Relaxed surfaces of MnGa3Nb11WO36 (P1)

Miller indices refer to the conventional cell with roughly a = 8.5 Å, b = 9.8 Å, c = 7.4 Å, alpha = 90.7°, beta = 85.5°, gamma = 90.0°. A slab's termination, or an adsorbate's site, needn't be the most stable one. Unless it was free, the lattice is the bulk crystal's, which may come from another functional.

A (110) slab (6 Ga, 2 Mn, 22 Nb, 72 O and 2 W atoms, net moment 10 μB), relaxed in r2SCAN with the first 43 atoms held:
104
Lattice="7.4131 0 0 0.7823 12.955 0 0 0 27.1669" pbc="T T F"
O 3.022 2.807 11.262
O 4.48 5.124 11.537
Nb 6.272 1.007 11.573
Nb 2.557 1.026 11.656
O 6.969 6.347 11.886
Ga 5.011 11.132 11.904
O 4.231 0.121 12.035
W 6.076 4.589 11.987
O 1.218 8.781 12.017
Mn 1.377 10.865 12.028
O 5.676 2.777 12.095
Nb 2.36 4.5 12.072
Nb 6.879 8.124 12.336
Nb 3.158 8.029 12.37
O 0.678 4.044 12.461
O 3.568 10.086 12.592
O 2.326 6.379 12.695
O 6.325 10.211 12.886
O 4.901 7.619 13.19
O 6.697 0.582 13.3
O 1.973 1.352 13.363
O 3.253 4.124 13.804
O 5.889 4.955 13.835
O 1.288 10.681 14.176
O 7.341 8.158 14.343
O 2.643 8.392 14.474
O 3.756 12.069 14.496
O 4.404 1.473 14.765
Nb 6.936 10.269 14.849
Nb 3.188 10.352 14.861
O 6.948 2.776 15.087
O 1.092 5.339 15.095
Ga 4.829 7.521 15.107
Nb 6.059 0.971 15.205
Ga 1.386 7.232 15.246
O 4.963 9.432 15.206
Nb 2.358 0.883 15.251
O 6.437 11.984 15.26
Nb 6.8 4.545 15.486
O 0.698 0.374 15.639
Nb 3.101 4.343 15.623
O 3.446 6.377 15.8
O 2.174 2.742 15.964
O 1.243 4.953 7.494
O 5.539 12.928 7.738
O 5.11 4.701 7.813
O 3.216 10.418 7.823
O 7.315 2.733 8.118
O 3.209 3.016 8.109
O 3.249 6.77 8.097
O 4.978 8.586 8.1
O 1.205 8.445 8.182
Nb 2.87 4.897 8.35
O 6.917 10.398 8.303
Nb 6.82 4.594 8.368
Ga 4.102 1.532 8.551
O 1.129 12.608 8.634
O 6.85 6.586 8.726
Nb 2.96 8.564 8.669
Nb 6.639 8.411 8.781
Ga 0.78 1.461 8.99
Nb 6.602 12.022 8.996
Nb 2.926 11.586 9.228
O 2.543 0.762 9.317
O 5.425 1.224 9.8
O 2.145 10.13 10.013
O 4.811 11.318 9.995
O 2.268 5.006 10.093
O 6.714 4.355 10.214
O 3.439 8.005 10.547
O 6.28 8.746 10.62
O 0.548 1.566 10.869
O 7.191 12.017 10.94
O 2.584 12.253 11.241
O 6.114 6.539 16.112
O 4.776 3.884 16.393
O 2.735 10.643 16.661
O 7.319 9.924 16.751
O 3.07 0.468 17.119
O 5.981 0.927 17.149
O 1.192 7.175 17.18
O 7.19 4.552 17.338
O 2.645 4.784 17.681
O 3.809 8.441 17.94
Nb 6.743 6.423 18.209
Nb 2.923 6.72 18.164
Ga 4.445 3.883 18.335
Nb 3.168 10.189 18.439
W 7.018 10.085 18.523
O 4.91 5.742 18.561
O 5.25 10.42 18.648
Mn 1.131 3.766 18.714
Nb 2.804 0.771 18.89
Nb 6.306 1.021 18.929
O 6.7 8.27 18.947
O 3.049 2.712 19.012
O 1.504 9.659 19.049
O 7.427 11.79 19.023
O 5.862 2.824 19.056
O 0.809 1.293 19.196
O 3.122 11.872 19.344
O 7.612 5.539 19.475
O 4.553 0.534 19.637
O 2.556 6.78 19.826

A (1-10) slab (6 Ga, 2 Mn, 22 Nb, 72 O and 2 W atoms, net moment 10 μB), relaxed in r2SCAN with the first 44 atoms held:
104
Lattice="7.4131 0 0 -0.5491 12.9684 0 0 0 27.2578" pbc="T T F"
O 5.11 6.399 11.359
O 6.173 2.647 11.501
O 0.128 0.38 11.604
Nb 5.721 4.466 11.704
Nb 1.973 4.466 11.787
Mn 0.162 7.343 11.88
O 2.155 12.032 11.879
Nb 1.811 0.833 11.998
O 0.073 5.191 12.012
O 3.706 9.433 12.034
W 5.527 0.929 12.074
Ga 3.797 7.505 12.127
O 1.494 2.772 12.267
Nb 2.003 10.264 12.362
O 3.931 1.452 12.537
Nb 5.702 10.43 12.542
O 4.791 12.123 12.706
O 6.077 8.51 12.861
O 1.385 8.401 13.123
O -0.006 10.933 13.271
O 2.541 5.078 13.432
O 5.222 4.309 13.46
O 6.42 1.286 13.798
O 1.777 0.491 13.947
O 3.798 7.66 14.068
O 2.348 10.387 14.4
O 4.997 10.125 14.589
O 6.265 6.476 14.709
O 0.265 4.131 14.846
Nb 2.124 8.168 14.909
Nb 5.839 8.246 14.877
O 2.825 2.807 15.095
O 4.352 0.182 15.247
Ga 0.288 11.06 15.165
Nb 1.925 4.59 15.293
O 0.072 9.142 15.347
Nb 5.626 4.648 15.373
Ga 3.73 11.24 15.431
Nb 2.609 1.054 15.532
O 1.541 6.527 15.48
Nb 6.33 1.101 15.621
O 3.972 5.157 15.805
O 5.493 2.774 15.938
O 6.242 12.089 15.949
O 5.988 6.748 7.324
O 3.096 0.599 7.481
O 1.085 5.726 7.771
O 1.068 2.669 7.915
O 6.742 0.835 7.966
O 4.563 11.697 7.991
Nb 1.509 0.869 8.349
O 1.797 8.493 8.305
Nb 5.002 0.719 8.414
O 4.476 2.555 8.543
O 6.602 9.632 8.483
Ga 0.32 4.19 8.577
O 0.712 11.857 8.624
O 3.713 5.802 8.746
Nb 5.637 6.732 8.983
Nb 1.908 6.764 9.024
Nb 0.846 10.053 9.081
Nb 4.622 10.231 9.145
Ga 3.654 4.011 9.209
O 4.467 8.292 9.219
O 6.157 4.695 9.434
O 2.885 10.465 9.644
O 1.757 4.406 9.788
O 0.045 7.081 9.815
O 2.186 1.174 10.048
O 5.129 0.431 10.293
O 5.638 10.678 10.699
O 0.728 9.709 10.983
O 3.822 4.03 11.083
O 2.342 6.739 11.116
O 1.608 11.918 16.245
O 0.671 1.528 16.251
O 2.505 8.819 16.643
O 5.141 8.105 16.68
O 1.781 4.477 17.254
O 6.199 5.021 17.288
O 3.892 11.333 17.368
O 2.955 1.2 17.472
O 5.752 0.758 17.627
O 0.046 8.387 17.893
Mn 1.05 1.683 18.32
Nb 2.156 11.892 18.268
Nb 1.81 8.435 18.401
Nb 5.824 11.98 18.398
W 5.528 8.352 18.464
O 0.3 12.57 18.477
Ga 4.379 1.484 18.69
O 3.815 8.504 18.947
Nb 5.784 4.773 19.048
O 5.953 10.066 18.953
Nb 2.006 4.717 19.081
O 1.756 10.256 19.107
O 5.331 2.946 19.168
O 1.759 6.783 19.186
O 3.833 5.097 19.408
O 5.89 6.899 19.432
O 2.068 2.912 19.476
O 2.975 12.963 19.51
O 0.083 4.709 19.79
O 5.468 12.563 19.958
